Relaxed point defects in Bi2W2O9 (Pbcn)

Each is one defect in a periodic cell, named by the atoms that it adds and removes. Nearby atoms may have rearranged, and its site needn't be the most stable one. Unless it was free, the lattice is the bulk crystal's, which may come from another functional.

O in place of one W atom (Bi32O145W31, charge -3, atomic moments summing to 0.9 μB), loosely relaxed in r2SCAN:
208
Lattice="0 0 10.9158 0 -10.8713 5.4579 23.8416 0 0" pbc="T T T"
W 13.737 -1.391 0.926
O 15.526 -0.986 1.25
O 11.91 -1.683 1.373
O 8.291 -0.971 1.527
W 10.073 -1.377 1.833
Bi 4.576 -1.449 2.075
O 17.889 -2.692 2.26
O 22.255 -2.523 2.346
O 21.685 -5.306 2.679
O 14.009 -2.544 2.714
O 2.243 -0.673 2.741
O 9.807 -2.893 2.776
O 10.386 -5.68 3.16
O 5.965 -5.515 3.202
O 1.519 -3.086 3.221
O 5.975 -2.769 3.241
O 10.36 -0.239 3.16
O 5.935 -0.009 3.236
Bi 16.625 -6.702 3.497
Bi 19.182 -3.999 3.48
Bi 16.641 -1.27 3.491
W 13.745 -4.063 3.647
W 22.023 -6.809 3.651
W 22.004 -1.358 3.656
O 15.53 -4.465 3.946
O 20.189 -7.198 3.955
O 23.824 -6.386 3.995
O 20.208 -1.799 3.998
O 3.635 -7.209 4.121
O 11.916 -3.754 4.117
O 23.8 -1.063 4.139
O 8.314 -4.498 4.23
W 1.868 -1.267 4.344
O 3.721 -1.847 4.383
W 1.816 -6.77 4.465
W 10.089 -4.061 4.56
Bi 7.178 -6.684 4.729
Bi 7.201 -1.24 4.697
Bi 4.617 -3.929 4.759
O 22.29 -8.336 5.047
O 17.873 -8.235 4.976
O 17.888 -5.513 4.974
O 17.885 -2.805 4.987
O 17.877 -0.104 4.999
O 13.493 -5.672 5.056
O 22.26 -2.952 5.091
O 13.501 -0.237 5.057
O 14.03 -8.331 5.433
O 21.688 -5.605 5.409
O 14.028 -2.896 5.434
O 21.673 -0.163 5.404
O 9.824 -7.981 5.506
O 2.154 -5.296 5.47
O 9.791 -2.561 5.508
O 1.489 -7.962 5.636
O 1.613 -2.591 5.82
O 10.339 -10.644 5.881
O 10.355 -5.207 5.889
O 5.88 -10.786 5.955
O 5.851 -8.103 5.962
O 5.973 -5.377 5.969
O 6 -2.677 5.956
Bi 16.624 -9.652 6.221
Bi 19.24 -7.001 6.185
Bi 16.639 -4.231 6.226
Bi 19.185 -1.499 6.196
W 22.107 -9.574 6.361
W 13.75 -6.828 6.379
W 22.021 -4.129 6.391
W 13.743 -1.395 6.381
O 20.137 -9.104 6.743
O 15.536 -6.429 6.703
O 20.212 -3.692 6.732
O 15.528 -0.995 6.72
O 23.71 -9.994 6.78
O 11.926 -7.118 6.828
O 23.81 -4.475 6.814
O 11.912 -1.68 6.817
O 8.308 -6.431 6.979
O 3.699 -3.706 6.987
O 8.292 -0.995 6.989
W 1.807 -3.938 7.132
W 10.093 -6.815 7.293
W 10.08 -1.378 7.289
Bi 7.162 -9.58 7.421
O 3.655 -9.123 7.411
Bi 7.232 -4.148 7.427
Bi 4.612 -1.505 7.427
Bi 4.622 -6.79 7.487
O 17.902 -10.847 7.704
O 17.855 -8.113 7.708
O 17.888 -5.392 7.729
O 17.872 -2.683 7.708
O 13.469 -10.635 7.778
O 22.246 -7.952 7.773
O 13.487 -5.201 7.78
O 22.29 -2.513 7.826
O 2.451 -9.134 8.128
O 1.841 -7.942 8.1
O 2.086 -0.129 8.134
O 21.64 -10.744 8.154
O 9.841 -8.334 8.226
O 14.017 -7.983 8.17
O 2.13 -5.454 8.234
O 21.702 -5.285 8.155
O 9.835 -2.895 8.229
O 14.007 -2.542 8.173
O 1.497 -2.858 8.496
O 10.361 -5.674 8.621
O 10.35 -0.235 8.616
O 5.988 -8.128 8.671
O 5.963 -5.434 8.677
O 5.979 -2.735 8.665
O 5.882 -0.02 8.686
Bi 19.262 -9.4 8.816
Bi 19.196 -3.971 8.913
Bi 16.619 -1.264 8.936
Bi 16.636 -6.708 8.956
W 13.748 -9.499 9.108
W 22.016 -6.797 9.089
W 13.752 -4.061 9.11
W 22.017 -1.324 9.122
O 15.538 -9.905 9.408
O 20.201 -7.186 9.406
O 15.537 -4.446 9.426
O 20.199 -1.781 9.391
O 0.004 -6.49 9.479
O 11.925 -9.197 9.581
O 11.924 -3.757 9.574
O 3.609 -1.832 9.564
O 23.813 -0.983 9.593
O 8.304 -9.873 9.67
O 3.707 -7.056 9.692
O 8.313 -4.438 9.688
W 1.878 -6.625 9.879
W 10.083 -9.487 10.012
W 10.094 -4.045 10.021
W 1.83 -1.316 9.987
Bi 4.692 -9.344 10.187
Bi 7.227 -6.652 10.169
Bi 4.659 -3.927 10.165
Bi 7.155 -1.225 10.195
O 17.865 -8.208 10.443
O 17.878 -2.784 10.437
O 17.894 -0.074 10.44
O 22.234 -8.373 10.505
O 13.498 -5.673 10.512
O 17.889 -5.504 10.455
O 22.25 -2.938 10.546
O 13.483 -0.239 10.516
O 2.138 -10.671 10.842
O 21.585 -0.157 10.814
O 14.047 -8.328 10.889
O 21.735 -5.616 10.86
O 2.1 -5.186 10.914
O 14.022 -2.893 10.897
O 9.811 -7.985 10.963
O 9.807 -2.544 10.97
O 1.618 -7.939 11.08
O 10.327 -10.648 11.335
O 10.352 -5.204 11.341
O 1.581 -2.476 11.331
O 5.952 -10.805 11.397
O 6.015 -8.088 11.412
O 5.963 -5.355 11.399
O 5.939 -2.645 11.4
Bi 19.206 -1.488 11.626
Bi 16.638 -9.642 11.654
Bi 19.167 -6.942 11.653
Bi 16.633 -4.194 11.68
W 21.999 -9.548 11.821
W 13.75 -6.827 11.837
W 22.002 -4.13 11.84
O 20.2 -3.717 12.149
O 23.827 -9.84 12.175
O 20.202 -9.136 12.171
O 15.53 -6.413 12.178
O 11.924 -7.129 12.273
O 23.822 -4.413 12.274
O 3.646 -9.106 12.367
O 8.317 -6.41 12.441
O 3.615 -3.637 12.437
W 1.831 -9.525 12.6
W 10.094 -6.817 12.749
W 1.815 -4.083 12.716
Bi 7.194 -9.621 12.896
Bi 4.639 -6.882 12.909
Bi 7.198 -4.166 12.906
O 17.891 -10.829 13.18
O 13.472 -10.638 13.236
O 17.877 -8.121 13.176
O 22.269 -7.958 13.238
O 17.89 -5.406 13.17
O 13.463 -5.2 13.234
O 2.156 -5.642 13.537
O 21.736 -10.719 13.575
O 14.017 -7.985 13.628
O 9.827 -8.334 13.685
O 1.534 -8.321 13.857
O 5.932 -8.221 14.123
Bi 19.19 -9.412 14.393
W 13.743 -9.5 14.565
O 15.53 -9.908 14.882
O 11.92 -9.198 15.029
O 8.293 -9.866 15.159
W 10.081 -9.486 15.475
Bi 4.61 -9.387 15.567
O 2.304 -10.746 16.274

Bi in place of one O atom (Bi33O143W32, charge +1), loosely relaxed in r2SCAN:
208
Lattice="0 0 10.9158 0 -10.8713 5.4579 23.8416 0 0" pbc="T T T"
Bi 19.132 -1.442 0.843
W 13.75 -1.373 0.928
O 15.541 -0.975 1.284
O 11.926 -1.672 1.351
Bi 23.679 -0.808 1.392
O 8.305 -0.984 1.484
W 10.096 -1.373 1.806
Bi 4.72 -1.48 1.907
O 17.809 -2.667 2.313
O 22.164 -2.621 2.517
O 2.112 -0.161 2.614
O 9.834 -2.887 2.746
O 14.02 -2.527 2.718
O 1.625 -2.943 3.03
O 10.364 -5.66 3.128
O 6.003 -2.759 3.143
O 10.361 -0.226 3.127
O 5.973 -0.048 3.131
O 5.978 -5.479 3.159
Bi 16.547 -6.673 3.528
Bi 19.105 -3.949 3.541
Bi 16.542 -1.238 3.537
W 13.752 -4.04 3.659
W 21.95 -6.769 3.765
O 20.074 -1.602 3.923
O 0.053 -1.042 3.88
O 20.135 -7.127 3.969
O 15.552 -4.427 3.987
W 21.888 -1.422 3.986
O 0.006 -6.529 4.083
O 11.93 -3.742 4.109
O 3.641 -1.696 4.115
O 3.615 -7.209 4.158
O 8.308 -4.441 4.188
W 1.817 -6.811 4.473
W 10.098 -4.041 4.532
W 1.848 -1.332 4.457
Bi 7.286 -6.667 4.65
Bi 4.725 -3.962 4.638
Bi 7.27 -1.231 4.63
O 17.812 -8.172 5.041
O 17.856 -5.455 5.042
O 13.514 -5.644 5.07
O 17.831 -2.741 5.058
O 13.507 -0.21 5.069
O 17.844 -0.019 5.065
O 22.149 -8.239 5.222
O 22.161 -2.779 5.221
O 21.715 -5.48 5.312
O 2.171 -10.728 5.401
O 14.051 -8.301 5.434
O 14.047 -2.868 5.439
O 21.744 -0.06 5.35
O 9.81 -7.981 5.483
O 2.108 -5.353 5.471
O 9.811 -2.545 5.483
O 10.338 -10.642 5.848
O 1.535 -8.049 5.786
O 10.342 -5.205 5.848
O 1.592 -2.497 5.758
O 5.993 -10.817 5.86
O 6.019 -8.091 5.86
O 5.986 -5.374 5.881
O 6.015 -2.666 5.855
Bi 16.574 -9.606 6.285
Bi 19.07 -6.847 6.272
Bi 16.55 -4.16 6.262
Bi 19.078 -1.453 6.34
W 13.754 -6.807 6.388
W 13.748 -1.37 6.388
W 21.812 -9.332 6.609
W 21.956 -4.158 6.592
O 20.021 -9.288 6.653
O 15.549 -6.397 6.735
O 0.013 -4.328 6.739
O 20.158 -3.697 6.749
O 15.54 -0.967 6.74
O 11.93 -7.109 6.807
O 11.924 -1.674 6.807
O 3.745 -9.154 6.855
O 8.307 -6.416 6.941
O 3.638 -3.712 6.853
O 8.306 -0.975 6.938
W 1.974 -9.45 7.167
W 1.847 -4.103 7.191
W 10.099 -6.809 7.262
W 10.097 -1.37 7.262
Bi 7.266 -9.617 7.374
Bi 4.762 -6.862 7.365
Bi 7.303 -4.173 7.386
Bi 4.749 -1.468 7.351
O 17.839 -10.807 7.8
O 13.49 -10.621 7.789
O 17.831 -8.091 7.781
O 17.875 -5.366 7.765
O 13.491 -5.186 7.791
O 17.833 -2.648 7.796
O 22.192 -8.074 7.903
O 21.748 -5.394 8.044
O 22.223 -2.612 7.963
O 21.881 -10.812 8.063
O 2.148 -0.2 8.117
O 9.833 -8.321 8.203
O 14.029 -7.961 8.173
O 2.099 -5.592 8.161
O 9.828 -2.884 8.202
O 14.015 -2.524 8.174
O 1.559 -8.386 8.504
O 1.625 -2.924 8.503
O 6.011 -8.186 8.602
O 10.366 -5.662 8.583
O 5.997 -5.476 8.608
O 6.03 -2.766 8.59
O 10.368 -0.225 8.583
O 6.003 -0.042 8.585
Bi 16.557 -6.656 8.986
Bi 19.12 -3.956 9.028
Bi 16.557 -1.223 9.028
W 13.749 -9.475 9.112
Bi 19.051 -9.411 9.093
W 13.754 -4.038 9.112
W 22.003 -1.35 9.222
O 15.54 -9.872 9.447
O 20.153 -7.138 9.45
W 21.96 -6.756 9.359
O 15.554 -4.425 9.422
O 0.015 -6.521 9.472
O 20.193 -1.605 9.525
O 8.306 -9.876 9.645
O 11.927 -9.176 9.565
O 3.623 -7.183 9.578
O 8.309 -4.446 9.639
O 11.928 -3.743 9.566
O 3.745 -1.727 9.554
O 0.074 -1.061 9.605
W 1.951 -1.349 9.847
W 1.839 -6.778 9.933
W 10.096 -9.478 9.988
W 10.1 -4.043 9.989
Bi 4.714 -9.386 10.106
Bi 7.279 -6.681 10.115
Bi 4.735 -3.963 10.111
Bi 7.284 -1.239 10.105
O 17.811 -8.186 10.52
O 13.522 -5.64 10.526
O 17.88 -5.462 10.493
O 17.854 -2.745 10.507
O 13.516 -0.21 10.525
O 17.861 -0.033 10.521
O 22.2 -8.235 10.661
O 22.218 -2.792 10.685
O 21.736 -5.45 10.785
O 2.111 -10.701 10.863
O 14.04 -8.302 10.894
O 9.811 -7.98 10.941
O 2.124 -5.291 10.899
O 14.046 -2.869 10.893
O 9.811 -2.546 10.941
O 21.955 -0.055 10.925
O 1.594 -7.946 11.243
O 1.732 -2.511 11.207
O 5.99 -10.807 11.321
O 10.342 -10.639 11.306
O 5.992 -8.09 11.328
O 5.985 -5.387 11.339
O 10.338 -5.205 11.307
O 6.02 -2.672 11.326
Bi 16.578 -4.168 11.722
Bi 16.534 -9.619 11.75
Bi 19.108 -6.893 11.762
W 13.755 -6.804 11.844
W 21.992 -9.465 12
W 21.962 -4.034 12.007
O 0.023 -9.819 12.22
O 20.16 -9.18 12.212
O 15.551 -6.411 12.19
O 0.034 -4.33 12.227
O 20.134 -3.733 12.192
O 3.645 -9.131 12.327
O 11.929 -7.1 12.265
O 8.304 -6.418 12.405
O 3.681 -3.773 12.363
W 1.847 -9.541 12.643
W 10.1 -6.807 12.721
W 1.868 -4.143 12.66
Bi 7.295 -9.62 12.824
Bi 4.716 -6.898 12.836
Bi 7.276 -4.19 12.844
O 17.856 -10.815 13.244
O 13.482 -10.619 13.246
O 17.827 -8.096 13.231
O 17.87 -5.382 13.229
O 13.501 -5.188 13.252
O 22.218 -8.032 13.379
O 21.747 -5.378 13.502
O 21.795 -10.801 13.55
O 14.024 -7.961 13.631
O 2.093 -5.642 13.643
O 9.841 -8.322 13.66
O 1.585 -8.416 13.981
O 6.022 -8.187 14.048
Bi 19.122 -9.379 14.476
W 13.752 -9.476 14.57
O 15.547 -9.872 14.883
O 11.93 -9.177 15.03
O 8.311 -9.877 15.091
W 10.099 -9.478 15.447
Bi 4.761 -9.401 15.514

Bi in place of one O atom (Bi33O143W32, charge +3), relaxed in r2SCAN:
208
Lattice="0 0 10.9158 0 -10.8713 5.4579 23.8416 0 0" pbc="T T T"
O 21.836 -0.151 0.129
Bi 19.091 -1.477 0.813
W 13.74 -1.386 0.916
O 15.533 -0.982 1.267
O 11.919 -1.687 1.354
Bi 0.004 -0.84 1.381
O 8.304 -0.981 1.487
W 10.1 -1.38 1.816
Bi 4.748 -1.465 1.916
O 17.811 -2.686 2.293
O 22.11 -2.513 2.423
O 1.992 -0.16 2.579
O 21.765 -5.284 2.69
O 14.018 -2.539 2.71
O 9.82 -2.895 2.752
O 1.582 -2.915 3.04
O 10.358 -5.67 3.14
O 10.358 -0.237 3.14
O 5.98 -5.475 3.182
O 6.005 -2.755 3.166
O 5.984 -0.041 3.155
Bi 16.522 -6.696 3.496
Bi 19.063 -3.989 3.531
Bi 16.521 -1.256 3.501
W 13.741 -4.052 3.644
W 21.988 -6.781 3.657
W 21.858 -1.361 3.8
O 23.821 -1.025 3.912
O 20.21 -7.161 3.967
O 15.538 -4.453 3.973
O 20.082 -1.688 4.025
O 23.831 -6.532 4.148
O 11.922 -3.746 4.107
O 3.597 -1.656 4.124
O 3.609 -7.188 4.196
O 8.302 -4.448 4.2
W 1.836 -6.778 4.474
W 10.101 -4.044 4.543
W 1.819 -1.323 4.478
Bi 4.755 -3.967 4.645
Bi 7.313 -6.662 4.688
Bi 7.304 -1.231 4.651
O 17.814 -8.191 5.016
O 17.832 -5.474 5.011
O 17.808 -2.774 5.04
O 17.828 -0.041 5.037
O 22.23 -8.347 5.122
O 13.498 -5.662 5.058
O 22.228 -2.864 5.128
O 13.495 -0.227 5.057
O 2.12 -10.734 5.449
O 14.04 -8.319 5.428
O 21.721 -5.543 5.401
O 14.042 -2.883 5.431
O 9.799 -7.983 5.489
O 2.094 -5.359 5.527
O 9.805 -2.546 5.489
O 21.725 -0.184 5.471
O 1.555 -8.065 5.806
O 1.558 -2.5 5.766
O 6.009 -10.818 5.878
O 10.342 -10.641 5.861
O 6.022 -8.09 5.887
O 5.99 -5.371 5.907
O 10.34 -5.205 5.86
O 6.02 -2.66 5.873
Bi 16.55 -9.627 6.242
Bi 16.512 -4.177 6.232
Bi 19.034 -6.858 6.267
Bi 19.048 -1.463 6.306
W 13.74 -6.822 6.375
W 22 -4.098 6.416
W 13.739 -1.383 6.376
W 21.849 -9.398 6.479
O 20.08 -9.199 6.689
O 15.536 -6.413 6.721
O 15.534 -0.975 6.725
O 11.919 -7.122 6.812
O 0.003 -4.366 6.806
O 20.233 -3.699 6.779
O 11.92 -1.688 6.812
O 8.301 -6.409 6.949
O 3.613 -3.698 6.889
O 8.305 -0.974 6.947
O 3.77 -9.201 7.002
W 1.998 -9.38 7.157
W 1.844 -4.092 7.232
W 10.099 -6.816 7.273
Bi 4.792 -1.448 7.339
W 10.101 -1.378 7.273
Bi 7.297 -9.615 7.405
Bi 4.805 -6.844 7.385
Bi 7.335 -4.164 7.417
O 17.853 -5.384 7.738
O 17.836 -10.832 7.764
O 13.479 -10.632 7.778
O 17.814 -8.102 7.758
O 22.32 -8.057 7.831
O 13.482 -5.195 7.78
O 17.818 -2.674 7.771
O 22.307 -2.488 7.863
O 21.774 -5.347 8.124
O 21.717 -10.729 8.207
O 9.818 -8.327 8.21
O 14.022 -7.974 8.166
O 2.102 -5.559 8.228
O 9.818 -2.893 8.208
O 14.018 -2.537 8.166
O 2.097 -0.202 8.161
O 1.598 -8.36 8.529
O 1.597 -2.879 8.525
O 6.032 -8.177 8.631
O 10.36 -5.671 8.595
O 6.008 -5.459 8.636
O 6.035 -2.759 8.607
O 10.367 -0.237 8.596
O 6.013 -0.029 8.609
Bi 16.523 -6.675 8.958
Bi 19.093 -3.979 9
Bi 16.533 -1.243 8.99
W 13.74 -9.488 9.1
Bi 19.027 -9.427 9.054
W 13.742 -4.05 9.101
W 22.012 -6.796 9.151
W 22.022 -1.33 9.159
O 15.532 -9.891 9.434
O 20.235 -7.191 9.413
O 15.542 -4.449 9.422
O 0.013 -6.526 9.525
O 20.241 -1.659 9.488
O 11.919 -9.18 9.561
O 3.631 -7.162 9.648
O 8.306 -4.451 9.649
O 11.921 -3.746 9.563
O 3.749 -1.681 9.604
O 8.304 -9.889 9.656
O 0.021 -1.033 9.737
W 1.973 -1.353 9.845
W 10.1 -9.482 10
W 1.854 -6.777 9.984
W 10.102 -4.047 9.999
Bi 4.752 -9.39 10.113
Bi 7.315 -6.683 10.148
Bi 4.784 -3.972 10.111
Bi 7.318 -1.244 10.142
O 17.809 -8.203 10.491
O 13.502 -5.661 10.513
O 17.86 -5.487 10.464
O 17.839 -2.767 10.479
O 13.502 -0.227 10.513
O 17.857 -0.054 10.492
O 22.249 -8.381 10.563
O 22.237 -2.902 10.608
O 21.758 -5.609 10.842
O 2.059 -10.695 10.884
O 14.032 -8.32 10.887
O 9.799 -7.983 10.947
O 14.038 -2.886 10.887
O 9.804 -2.548 10.945
O 2.108 -5.296 10.963
O 1.741 -2.53 11.212
O 6.004 -10.816 11.345
O 10.343 -10.638 11.32
O 1.59 -7.959 11.281
O 10.337 -5.206 11.318
O 6.012 -8.096 11.356
O 5.989 -5.395 11.361
O 6.031 -2.674 11.35
Bi 16.511 -9.634 11.714
Bi 19.083 -6.904 11.729
Bi 16.545 -4.199 11.685
W 13.74 -6.82 11.831
W 22.004 -9.533 11.888
W 21.973 -4.135 11.866
O 20.213 -9.163 12.214
O 15.538 -6.416 12.173
O 20.178 -3.786 12.156
O 0.001 -9.837 12.269
O 11.919 -7.117 12.27
O 0.001 -4.326 12.266
O 3.632 -9.166 12.373
O 8.3 -6.415 12.412
O 3.665 -3.774 12.433
W 1.84 -9.531 12.675
W 10.1 -6.814 12.733
W 1.868 -4.126 12.687
Bi 7.338 -9.624 12.85
Bi 4.758 -6.893 12.831
Bi 7.301 -4.188 12.878
O 17.839 -10.826 13.217
O 13.477 -10.629 13.236
O 17.829 -8.108 13.204
O 17.852 -5.408 13.199
O 13.484 -5.196 13.237
O 22.274 -7.947 13.272
O 14.023 -7.973 13.623
O 21.801 -10.683 13.684
O 9.826 -8.329 13.666
O 2.059 -5.624 13.701
O 1.576 -8.401 14.009
O 6.037 -8.193 14.07
Bi 19.096 -9.402 14.444
W 13.743 -9.487 14.56
O 15.54 -9.889 14.88
O 11.924 -9.18 15.024
O 8.312 -9.891 15.101
W 10.103 -9.482 15.459
Bi 4.822 -9.415 15.502

Bi in place of one O atom (Bi33O143W32, charge +5), loosely relaxed in r2SCAN:
208
Lattice="0 0 10.9158 0 -10.8713 5.4579 23.8416 0 0" pbc="T T T"
O 21.743 -0.16 0.08
Bi 19.063 -1.459 0.852
W 13.749 -1.379 0.921
O 11.928 -1.684 1.344
O 15.548 -0.975 1.275
O 8.311 -0.997 1.464
Bi 4.873 -1.452 1.784
W 10.111 -1.382 1.8
O 17.81 -2.687 2.314
O 22.321 -2.468 2.435
O 21.824 -5.308 2.724
O 9.83 -2.898 2.736
O 14.028 -2.539 2.706
O 2.144 -5.543 2.817
O 1.809 -2.861 2.932
O 2.037 -0.002 2.875
O 10.37 -5.667 3.123
O 5.992 -5.461 3.145
O 6.01 -2.755 3.143
O 10.363 -0.232 3.119
O 6.043 -0.059 3.108
Bi 16.486 -6.692 3.521
Bi 16.526 -1.248 3.529
W 13.751 -4.047 3.647
Bi 19.034 -4.013 3.572
W 22.041 -6.8 3.699
W 21.914 -1.443 3.81
O 20.155 -1.681 3.873
O 20.267 -7.178 3.974
O 15.55 -4.45 3.974
O 11.929 -3.736 4.107
O 3.681 -7.119 4.197
O 0.043 -6.504 4.175
O 8.305 -4.448 4.162
W 1.775 -1.686 4.244
O 0.063 -0.896 4.267
W 1.898 -6.778 4.522
W 10.117 -4.04 4.523
Bi 4.84 -4.02 4.625
Bi 7.352 -1.257 4.647
O 3.452 -1.192 4.648
Bi 7.396 -6.675 4.678
O 17.841 -5.489 5.034
O 17.816 -8.197 5.072
O 13.51 -5.649 5.068
O 22.247 -2.851 5.138
O 17.818 -2.767 5.052
O 13.513 -0.212 5.067
O 17.837 -0.039 5.056
O 22.272 -8.346 5.174
O 14.039 -8.311 5.428
O 21.731 -5.544 5.422
O 14.051 -2.875 5.425
O 9.794 -7.982 5.473
O 9.803 -2.549 5.475
O 2.163 -10.82 5.58
O 2.14 -5.362 5.598
O 21.69 -0.17 5.552
O 1.676 -8.103 5.719
O 1.49 -2.703 5.664
O 6.012 -10.852 5.848
O 10.338 -10.641 5.845
O 6.091 -8.114 5.844
O 10.339 -5.207 5.835
O 6.026 -5.38 5.859
O 6.033 -2.662 5.857
Bi 16.511 -4.199 6.246
Bi 16.517 -9.628 6.285
Bi 19.059 -6.877 6.312
W 13.749 -6.816 6.379
W 21.99 -4.109 6.446
Bi 19.003 -1.453 6.361
W 13.748 -1.381 6.378
W 21.986 -9.523 6.454
O 15.547 -6.418 6.725
O 15.542 -0.981 6.741
O 20.235 -9.171 6.823
O 11.918 -7.119 6.806
O 23.817 -4.405 6.838
O 20.23 -3.697 6.779
O 11.924 -1.687 6.8
O 8.302 -6.404 6.907
O 3.598 -3.643 6.944
O 8.309 -0.981 6.929
O 0.012 -9.789 6.993
W 2.028 -9.63 6.995
O 3.772 -9.194 7.01
W 1.838 -4.078 7.207
Bi 4.855 -6.897 7.329
W 10.11 -6.813 7.254
Bi 4.774 -1.42 7.281
W 10.113 -1.378 7.259
Bi 7.393 -9.627 7.392
Bi 7.374 -4.15 7.417
O 17.853 -10.82 7.784
O 13.49 -10.633 7.788
O 17.828 -8.098 7.783
O 17.854 -5.391 7.759
O 13.493 -5.2 7.787
O 17.795 -2.672 7.788
O 22.304 -2.481 7.877
O 22.297 -7.999 8.027
O 9.813 -8.322 8.195
O 14.023 -7.972 8.164
O 21.747 -5.256 8.18
O 9.822 -2.892 8.195
O 14.017 -2.537 8.165
O 2.094 -5.485 8.29
O 1.933 -0.077 8.322
O 21.89 -10.639 8.412
O 1.649 -8.223 8.365
O 1.506 -2.816 8.467
O 6.115 -8.179 8.578
O 10.351 -5.664 8.573
O 6.029 -5.457 8.599
O 6.048 -2.731 8.583
O 10.367 -0.234 8.582
O 6.018 -0.002 8.58
Bi 16.52 -6.673 8.982
Bi 19.059 -3.974 9.03
Bi 16.489 -1.239 9.001
W 13.751 -9.483 9.105
Bi 19.058 -9.402 9.051
W 13.75 -4.049 9.104
W 22.016 -1.378 9.217
Bi 23.694 -9.467 9.321
W 21.94 -6.67 9.251
O 15.548 -9.878 9.431
O 15.552 -4.439 9.427
O 20.173 -7.067 9.481
O 20.226 -1.691 9.471
O 8.313 -9.896 9.624
O 11.923 -9.173 9.56
O 3.717 -7.108 9.596
O 23.837 -6.567 9.613
O 8.303 -4.443 9.632
O 11.926 -3.751 9.561
O 3.625 -1.702 9.58
O 23.829 -1.034 9.709
W 1.916 -6.909 9.767
W 1.83 -1.473 9.881
Bi 4.811 -9.476 10.004
W 10.113 -9.478 9.987
Bi 4.824 -3.973 10.021
W 10.11 -4.046 9.986
Bi 7.328 -6.696 10.117
Bi 7.359 -1.228 10.062
O 17.799 -8.188 10.52
O 13.519 -5.649 10.525
O 17.842 -5.467 10.503
O 17.823 -2.759 10.508
O 13.513 -0.215 10.524
O 17.834 -0.038 10.514
O 22.261 -2.908 10.613
O 22.14 -8.378 10.683
O 14.045 -8.31 10.885
O 9.789 -7.985 10.939
O 21.786 -5.565 10.939
O 14.05 -2.874 10.884
O 9.816 -2.549 10.932
O 2.123 -5.409 10.96
O 1.643 -8.097 11.079
O 1.644 -2.645 11.184
O 6.032 -10.823 11.298
O 10.343 -10.641 11.302
O 6.008 -8.126 11.318
O 5.997 -5.403 11.341
O 10.331 -5.212 11.302
O 6.06 -2.663 11.298
Bi 16.511 -9.621 11.72
Bi 16.509 -4.172 11.705
Bi 19.022 -6.874 11.778
W 13.747 -6.816 11.837
W 22.029 -4.072 11.941
O 0.104 -9.937 11.985
O 3.444 -9.594 12.081
W 21.87 -9.588 12.075
O 15.544 -6.414 12.199
O 20.139 -9.191 12.267
O 11.922 -7.117 12.257
O 3.7 -3.783 12.319
O 20.268 -3.695 12.271
O 8.297 -6.406 12.415
O 0.057 -4.323 12.369
W 1.953 -4.329 12.445
W 1.757 -9.508 12.732
W 10.109 -6.813 12.719
Bi 7.36 -9.612 12.805
Bi 4.834 -6.842 12.782
Bi 7.364 -4.193 12.859
O 17.833 -10.84 13.243
O 13.488 -10.634 13.246
O 17.831 -5.401 13.221
O 13.488 -5.198 13.248
O 17.796 -8.114 13.254
O 22.36 -8.021 13.334
O 14.021 -7.973 13.624
O 21.844 -10.664 13.722
O 9.833 -8.326 13.654
O 1.629 -8.193 13.887
O 6.057 -8.185 14.018
Bi 19.024 -9.413 14.549
W 13.748 -9.486 14.564
O 15.547 -9.879 14.894
O 11.925 -9.179 15.022
O 8.311 -9.885 15.08
W 10.11 -9.482 15.442
Bi 4.869 -9.388 15.465
